Relaxed structures: amorphous Al59Zr26Hf10Y5 oxynitride with 22% N

A learned potential made each cell by melting and quenching, and DFT then relaxed it at 0 K.

A cell of the glass, with its volume free (Al23Hf4N13O46Y2Zr10), relaxed in r2SCAN+rVV10:
98
Lattice="10.4994 0 0 0 10.4994 0 0 0 10.4994" pbc="T T T"
N 8.36 0.029 0.094
Zr 8.981 2.238 0.124
Zr 4.508 9.338 0.081
N 0.097 3.82 0.276
O 3.294 0.487 0.441
N 5.285 4.972 0.439
O 7.852 6.649 0.435
O 6.977 2.1 0.898
Al 3.803 4.009 0.899
Al 6.076 6.56 0.898
Al 6.6 3.792 0.966
O 3.287 7.648 1.201
Zr 9.293 5.486 1.289
O 0.647 6.551 1.361
Al 0.386 0.668 1.754
Al 1.106 3.641 1.839
Hf 7.347 0.334 1.864
O 4.455 2.681 1.927
O 5.605 9.662 1.877
Al 3.312 1.298 1.979
O 2.552 4.714 1.957
O 9.367 1.575 2.193
N 1.592 1.926 2.337
O 7.614 4.424 2.288
O 0.428 9.544 2.342
O 6.032 6.996 2.595
O 10.383 4.345 2.945
Zr 2.429 6.587 2.922
N 8.908 6.621 3.041
O 8.038 9.55 3.235
Al 5.372 8.508 3.258
N 3.648 0.648 3.64
Zr 9.724 8.501 3.558
N 7.112 1.544 3.75
O 3.713 7.993 3.7
Hf 9.043 2.677 4.038
Zr 7.102 5.75 3.976
O 0.815 7.121 3.962
Zr 5.076 2.175 4.063
Al 10.116 5.687 4.134
Al 1.879 1.693 4.213
O 5.505 4.191 4.272
O 2.795 5.475 4.65
O 8.555 4.422 4.82
O 0.522 2.791 4.888
O 5.936 9.053 4.859
O 3.038 2.818 4.951
Y 2.988 9.541 4.971
O 1.236 0.282 5.126
Zr 7.535 0.067 5.206
Al 4.388 5.104 5.314
O 5.517 6.448 5.271
O 8.217 6.655 5.521
N 9.307 9.293 5.572
O 8.93 1.639 5.785
O 0.195 5.364 5.809
O 5.269 1.588 6.008
Zr 1.779 4.059 5.997
Al 5.411 7.852 6.314
Al 0.343 9.958 6.426
Al 9.05 5.376 6.541
Al 8.5 8.046 6.631
O 4.266 9.263 6.813
N 3.789 4.32 6.911
N 1.453 8.504 6.876
O 6.886 0.186 7.135
Al 4.529 2.688 7.196
O 6.821 8.044 7.254
Al 5.125 0.224 7.443
Al 9.64 2.225 7.373
O 8.709 3.89 7.416
O 4.263 6.924 7.578
Al 3.044 8.2 7.722
N 9.255 6.751 7.829
O 0.068 0.56 7.852
O 3.705 1.258 7.867
O 0.829 3.225 7.872
Al 0.465 7.363 8.002
O 5.728 3.256 8.375
O 6.612 5.591 8.414
Al 7.345 3.936 8.534
O 8.549 9.238 8.465
O 8.389 1.812 8.678
Hf 4.542 5.15 8.685
Al 7.438 0.152 8.867
N 1.617 6.175 8.931
Zr 7.585 7.348 9.025
O 5.652 10.365 9.21
Y 2.143 1.554 9.276
O 2.996 8.825 9.346
Al 1.282 4.386 9.37
O 0.272 8.538 9.53
Al 9.873 10.05 9.47
N 2.989 3.689 9.764
O 5.71 7.722 10.124
O 7.945 4.048 10.216
O 0.323 0.81 10.464
Hf 1.686 7.511 10.471

A cell of the glass, with its volume free (Al23Hf4N13O46Y2Zr10), relaxed in r2SCAN+rVV10:
98
Lattice="10.4867 0 0 0 10.4867 0 0 0 10.4867" pbc="T T T"
Al 1.379 6.779 0.082
O 2.602 10.08 0.088
Al 4.294 5.204 0.169
Al 9.091 5.515 0.214
O 5.522 6.468 0.196
N 0.423 5.225 0.284
N 7.596 1.458 0.505
Al 1.311 0.953 0.663
Zr 6.697 7.981 1.043
N 7.953 4.282 1.122
O 8.475 9.188 1.243
O 8.625 6.817 1.29
O 4.419 1.703 1.4
Al 6.141 1.062 1.564
O 5.729 9.806 1.602
O 0.795 7.626 1.684
O 10.425 2.009 1.779
O 3.99 4.752 1.779
Hf 3.676 9.711 1.851
Y 1.224 4.016 2.024
O 1.964 0.345 2.249
Hf 8.469 2.678 2.25
N 3.681 7.763 2.216
Al 9.594 8.143 2.304
Al 4.681 6.203 2.577
O 6.427 6.572 2.608
Al 8.05 5.617 2.738
Al 2.038 7.276 2.91
O 6.654 2.007 2.968
O 9.748 4.443 2.982
Al 3.771 1.958 3.117
O 1.959 5.584 3.354
Zr 0.503 0.924 3.525
O 2.165 2.59 3.541
O 10.173 9.492 3.462
O 4.204 0.3 3.657
O 8.78 7.157 3.7
O 7.632 4.232 3.997
O 4.513 3.162 4.146
O 9.276 2.023 4.187
O 4.489 5.766 4.234
O 1.791 8.135 4.407
Al 6.261 3.142 4.479
Al 9.522 3.791 4.632
O 7.204 9.551 4.736
Zr 2.892 4.46 4.786
Al 8.086 8.048 5.076
Al 0.508 9.122 5.162
O 0.779 4.027 5.254
Hf 5.344 10.271 5.321
N 0.936 0.402 5.405
O 4.404 8.357 5.634
N 6.377 1.688 5.669
Al 2.723 7.793 5.885
Y 8.374 0.743 5.989
Hf 5.235 6.445 5.955
O 9.462 8.747 6.009
O 5.871 4.429 6.095
O 8.979 3.567 6.343
N 3.001 6.026 6.26
N 7.193 7.111 6.457
Zr 2.166 1.348 6.665
O 9.823 5.862 6.743
N 4.099 0.592 6.805
O 3.287 3.299 6.761
O 1.357 8.426 6.806
Al 0.167 4.164 6.904
Zr 5.218 2.455 7.177
Zr 7.765 5.037 7.179
O 6.399 9.845 7.24
O 0.649 2.497 7.483
Zr 10.167 7.568 7.679
Al 7.055 8.326 7.94
O 5.025 6.33 7.998
O 8.873 0.761 8.145
O 6.851 3.226 8.103
Zr 3.203 5.134 8.054
O 1.441 0.276 8.243
O 1.211 4.784 8.229
Al 4.965 10.129 8.366
O 3.702 8.819 8.527
Al 10.472 1.341 8.663
O 8.678 8.531 8.653
N 8.362 5.308 9.041
Al 2.08 9.323 9.036
O 4.863 1.258 9.176
Al 4.63 7.455 9.358
O 0.893 7.999 9.351
O 9.837 2.838 9.55
O 4.39 3.845 9.513
N 6.129 8.729 9.553
Al 0.834 3.795 9.669
Zr 7.866 3.237 9.777
N 3.055 6.341 9.836
Zr 8.474 10.264 10.001
O 10.393 0.3 10.234
Al 3.832 2.273 10.231
N 2.013 2.551 10.449

A cell of the glass, with its volume free (Al23Hf4N13O46Y2Zr10), relaxed in r2SCAN+rVV10:
98
Lattice="10.3725 0 0 0 10.3725 0 0 0 10.3725" pbc="T T T"
O 5.65 4.313 0.171
O 7.015 1.549 0.398
Zr 2.822 3.191 0.537
Zr 0.988 6.374 0.542
Zr 7.639 7.416 0.786
Al 4.155 7.711 0.763
O 0.595 8.646 0.84
O 3.756 9.421 0.795
Zr 1.918 10.218 0.756
N 1.172 1.871 1.133
Zr 9.934 3.404 1.181
O 7.711 9.583 1.215
Y 5.586 0.164 1.449
O 4.022 1.762 1.472
Al 5.544 4.629 1.928
O 9.841 5.213 2.023
N 3.365 4.414 2.218
N 6.695 6.031 2.325
O 1.649 6.832 2.436
O 8.975 2.15 2.536
O 4.18 7.321 2.473
O 8.767 7.891 2.71
N 1.748 10.041 2.899
O 6.222 8.84 3.027
Al 7.889 9.554 3.046
Al 4.352 2.306 3.123
Zr 0.446 8.346 3.085
Hf 0.412 1.32 3.233
N 5.86 3.32 3.185
Al 3.165 6.109 3.212
O 6.875 0.718 3.356
Hf 8.603 5.929 3.412
O 0.639 3.366 3.464
Al 7.476 2.412 3.566
Al 5.657 7.244 3.559
Al 2.236 3.919 3.695
O 9.521 10.098 3.679
O 4.431 0.671 4.037
O 8.018 4.168 4.159
O 3.08 2.564 4.33
O 4.698 5.822 4.418
Al 6.199 4.702 4.549
O 2.169 5.408 4.567
Zr 2.923 9.469 4.665
Al 5.856 10.056 4.734
O 1.523 8.076 4.813
O 6.971 6.529 4.868
N 9.826 6.429 5.034
N 4.675 8.531 4.994
O 7.554 9.439 5.191
O 0.232 1.534 5.259
O 7.875 2.049 5.314
Y 9.845 3.746 5.497
Al 3.828 1.633 5.707
Al 1.245 6.309 5.827
Zr 9.049 0.394 5.871
O 5.943 3.815 6.035
Zr 8.276 7.581 6.13
O 2.614 0.372 6.253
O 5.299 0.778 6.398
Zr 4.688 7.093 6.461
O 3.443 2.981 6.808
O 2.614 6.981 6.841
Al 7.307 2.836 6.88
O 9.619 9.168 6.973
N 0.834 4.699 7.093
O 8.461 4.202 7.151
O 6.489 7.779 7.197
O 8.602 1.523 7.531
Al 4.884 3.793 7.509
Al 2.058 3.54 7.813
O 8.989 6.837 7.767
O 4.969 5.496 7.9
Al 2.194 0.518 7.991
O 4.247 8.33 8.126
Al 5.206 1.001 8.231
O 1.076 1.977 8.248
N 6.085 2.636 8.306
Hf 9.678 5.146 8.525
Al 2.581 7.665 8.541
O 0.913 6.965 8.837
Al 5.998 8.418 8.78
O 1.647 9.409 8.823
O 3.564 1.038 8.919
Al 9.716 1.839 8.857
Hf 9.875 8.445 8.966
O 3.316 3.912 9.088
O 6.054 10.183 9.226
O 7.873 8.677 9.314
O 9.532 0.265 9.642
Al 4.679 5.715 9.621
N 8.877 3.348 9.745
Al 6.924 3.05 9.874
Al 7.783 0.037 10.011
N 3.07 6.641 10.128
N 5.729 7.258 10.23
O 1.031 4.381 10.343
N 9.291 6.606 10.267

A cell of the glass, with its volume free (Al23Hf4N13O46Y2Zr10), relaxed in r2SCAN+rVV10:
98
Lattice="10.5397 0 0 0 10.5397 0 0 0 10.5397" pbc="T T T"
Al 7.894 4.819 0.146
Y 0.737 7.181 0.101
N 9.21 8.386 0.142
O 1.711 5.187 0.29
O 0.276 2.761 0.376
Al 2.141 10.232 0.448
O 0.471 0.231 0.461
O 2.51 8.531 0.542
Al 9.049 2.496 0.564
O 4.997 7.042 0.664
O 6.933 10.328 0.705
O 9.499 5.464 0.751
Al 4.292 8.666 0.873
O 7.532 3.22 0.993
Zr 9.016 10.08 1.188
O 4.455 3.823 1.356
Al 2.816 4.626 1.47
O 7.059 5.497 1.621
N 2.847 0.44 1.967
Al 3.834 2.065 2.028
Al 6.006 6.783 2.089
O 9.327 1.686 2.159
O 0.387 7.281 2.174
Zr 0.922 1.569 2.274
Al 6.195 10.52 2.3
N 2.293 3.083 2.45
Zr 6.164 3.585 2.453
Zr 9.068 6.478 2.542
N 4.981 9.103 2.641
N 5.517 1.639 2.759
O 2.673 5.707 2.867
O 7.341 7.679 2.873
O 10.421 9.994 2.867
O 7.787 10.194 3.017
Al 0.613 8.469 3.422
Al 3.435 9.903 3.461
O 9.323 4.963 3.696
O 5.401 6.404 3.743
Hf 9.036 0.788 4.085
Al 6.024 8.104 4.139
O 2.267 8.625 4.062
O 0.589 1.538 4.25
O 4.446 3.72 4.187
Zr 2.46 4.289 4.16
O 9.816 7.704 4.304
O 6.824 4.03 4.428
O 3.534 0.535 4.839
Al 8.514 4.225 5.032
Al 5.264 5.134 5.012
O 9.107 2.562 5.206
O 7.102 0.733 5.312
Y 5.295 1.943 5.308
O 4.797 8.607 5.372
O 3.548 5.553 5.607
O 7.224 7.956 5.632
Al 8.94 8.496 5.554
N 9.542 10.242 5.748
O 1.297 3.735 5.779
Al 0.344 2.255 5.911
Zr 2.99 7.526 5.954
Al 2.804 0.214 6.418
O 5.965 5.491 6.566
N 8.838 5.18 6.684
O 1.505 6.314 6.721
O 1.934 9.194 6.676
O 1.402 1.148 6.933
Al 7.389 6.403 6.872
Hf 8.155 1.021 6.988
O 4.063 2.989 6.976
Al 0.235 9.583 6.966
N 9.697 7.968 7.174
Hf 5.704 8.96 7.218
Al 10.346 6.258 7.255
O 4.312 0.071 7.375
N 7.093 2.729 7.43
O 9.804 2.306 7.519
Zr 2.582 4.42 7.467
O 4.152 7.695 7.695
Al 8.611 3.693 7.841
N 7.143 10.241 8.206
N 6.874 7.507 8.271
O 10.159 10.27 8.447
Hf 5.451 3.414 8.494
O 1.301 3.421 8.703
N 3.965 4.961 8.818
Zr 8.537 8.696 8.808
O 0.107 5.867 8.924
Al 4.212 0.452 9.133
Zr 0.571 1.457 9.085
Zr 5.162 6.494 9.162
O 6.614 4.975 9.442
O 2.478 0.627 9.498
O 9.027 3.809 9.562
N 5.328 1.767 9.668
Al 6.866 0.758 9.773
O 4.689 9.488 9.911
Al 0.316 4.406 9.992
O 8.673 1.117 10.077

A cell of the glass, with its volume free (Al23Hf4N13O46Y2Zr10), relaxed in r2SCAN+rVV10:
98
Lattice="10.3276 0 0 0 10.3276 0 0 0 10.3276" pbc="T T T"
Al 8.092 7.083 0.208
Al 1.351 4.029 0.332
Zr 9.965 9.307 0.393
Hf 1.761 6.932 0.527
O 8.141 5.363 0.783
N 5.267 1.738 0.86
O 7.954 2.653 0.898
Al 4.93 7.612 0.912
O 2.941 3.85 1.349
O 0.581 2.761 1.387
O 6.509 7.089 1.437
N 3.478 6.807 1.536
O 5.235 9.241 1.455
N 5.485 4.442 1.619
O 0.871 5.387 1.576
O 3.03 0.45 1.778
Al 6.339 2.828 1.833
O 8.865 7.642 1.828
O 8.64 10.325 1.779
Al 6.889 5.508 2.052
Al 4.854 0.45 2.201
Al 3.893 5.178 2.232
O 1.004 8.322 2.341
Zr 9.327 1.742 2.488
Zr 2.214 2.228 2.511
Hf 7.178 8.849 2.546
O 0.741 0.717 2.906
O 9.089 3.925 3.034
O 6.477 0.415 3.084
Al 0.313 4.705 3.126
Al 9.975 7.625 3.183
Hf 2.204 9.608 3.345
O 6.794 2.831 3.531
O 7.138 5.524 3.815
O 4.15 0.024 3.91
O 3.688 2.62 3.853
O 3.394 5.351 3.945
O 1.051 3.29 3.959
O 8.982 8.735 4.112
N 0.41 6.223 4.234
N 6.182 7.972 4.161
Al 7.874 3.995 4.272
Al 6.817 1.357 4.588
N 8.804 1.379 4.638
Al 2.277 6.489 4.797
N 2.708 8.268 4.927
O 1.947 0.594 5.053
Al 3.7 1.35 5.193
Al 6.62 6.516 5.282
Zr 4.87 8.869 5.372
Zr 0.336 1.968 5.459
Zr 4.131 4.085 5.489
O 5.404 2.15 5.669
Al 9.845 6.506 5.794
O 6.602 10.292 5.79
O 8.233 3.966 5.916
Zr 8.591 9.585 5.907
O 8.166 6.897 6.078
N 2.685 2.986 6.438
N 5.588 5.307 6.415
O 2.577 5.686 6.422
O 4.075 0.211 6.551
O 0.024 8.076 6.578
O 10.234 0.215 6.681
Zr 1.769 9.36 6.684
O 5.493 7.843 7.003
Al 5.713 1.021 7.242
Al 8.409 2.995 7.336
N 10.263 2.719 7.361
O 10.063 5.738 7.361
O 7.4 1.597 7.705
O 8.071 8.881 7.73
Hf 1.208 4.483 7.831
Al 2.946 2.034 7.948
Al 9.034 7.321 7.947
O 2.888 8.263 7.892
Al 6.567 5.199 8.039
Zr 3.861 6.474 8.023
N 1.999 0.526 8.214
Al 0.25 1.098 8.287
O 4.645 2.093 8.445
Al 6.45 8.406 8.524
O 5.737 10.078 8.605
O 7.74 4.01 8.654
O 7.387 6.68 8.75
O 5.101 4.971 9.032
O 2.384 3.081 9.342
N 2.273 5.704 9.256
O 4.9 7.755 9.493
Y 3.558 9.788 9.469
O 10.289 4.191 9.591
O 9.712 7.454 9.648
N 9.614 0.576 9.677
Y 7.344 0.71 9.87
Zr 4.421 3.383 10.124
Al 8.658 3.991 10.187
O 7.541 8.829 10.262
O 1.67 8.873 10.298

A cell of the glass, with its volume free (Al23Hf3N13O46Y2Zr11), relaxed in r2SCAN+rVV10:
98
Lattice="10.4857 0 0 0 10.4857 0 0 0 10.4857" pbc="T T T"
N 8.701 5.585 0.1
Al 7.045 6.253 0.286
Al 3.413 10.417 0.404
Al 8.539 1.626 0.669
O 5.111 0.227 0.854
N 10.158 0.856 0.883
O 4.775 8.114 0.852
O 3.538 4.515 1.064
O 7.656 0.173 1.235
Al 1.532 8.57 1.347
Al 4.377 2.984 1.362
O 0.519 3.807 1.35
Al 9.325 4.46 1.426
Zr 4.392 6.231 1.643
O 8.272 3.022 1.745
Zr 1.287 1.924 1.816
O 10.281 8.457 1.801
Hf 6.363 9.166 1.762
O 2.452 9.952 1.779
N 6.449 6.474 2.012
O 2.342 7.098 2.014
O 3.196 2.231 2.489
Zr 9.508 10.291 2.646
O 5.506 2.9 2.706
O 9.238 5.472 2.852
O 7.983 8.68 3.12
O 5.595 9.857 3.41
N 0.556 0.953 3.468
O 4.195 5.798 3.56
Zr 7.269 2.752 3.696
Zr 7.56 6.608 3.663
O 8.207 0.894 3.83
Al 4.107 2.222 4.048
Zr 2.348 6.806 4.094
Al 9.995 4.801 4.295
O 9.346 3.186 4.427
N 6.765 4.604 4.638
O 1.172 5.231 4.566
O 3.366 8.54 4.552
Al 4.362 9.97 4.571
O 3.177 0.724 4.782
O 0.79 8.103 4.788
O 5.73 1.693 5
Al 0.048 1.941 4.978
O 6.371 7.568 5.019
Al 4.905 4.987 5.06
Y 7.236 9.931 5.157
O 9.014 5.901 5.287
N 3.864 3.496 5.412
Zr 1.655 9.789 5.558
O 3.417 6.16 5.8
O 10.452 0.406 5.894
O 5.228 9.766 6.129
O 8.744 8.778 6.241
N 0.927 2.969 6.269
Zr 4.864 7.59 6.341
Zr 10.028 7.27 6.408
Al 4.911 2.382 6.515
Hf 2.277 4.43 6.537
Zr 7.442 4.831 6.628
O 5.607 5.674 6.757
O 7.976 0.676 6.983
O 3.044 8.943 7.052
O 1.228 6.369 7.243
O 0.525 9 7.308
Al 9.501 10.194 7.329
O 8.752 3.31 7.433
O 4.007 1.241 7.65
N 6.153 3.256 7.583
Al 10.42 2.736 7.762
O 8.74 6.161 7.768
Al 7.554 2.086 7.932
Al 4.554 9.974 7.872
N 5.59 8.138 8.181
O 10.341 1.064 8.435
N 3.223 3.986 8.412
Hf 1.866 8.017 8.541
O 6.093 0.042 8.844
O 8.824 9.233 8.831
Al 5.093 4.17 8.937
Al 7.062 9.014 8.863
Al 3.387 2.223 9.047
O 0.241 3.989 8.972
Al 9.628 5.355 9.046
O 3.596 9.374 9.407
O 0.369 6.624 9.592
O 3.11 6.765 9.618
Al 4.569 7.746 9.622
O 7.647 1.924 9.709
Al 0.684 0.428 9.87
O 5.591 5.684 9.913
N 4.92 2.655 10.125
Y 1.918 4.909 10.114
N 0.937 9.063 10.056
Al 6.027 1.206 10.169
N 2.286 1.348 10.241
Zr 9.571 8.007 10.392
O 7.338 8.071 10.451
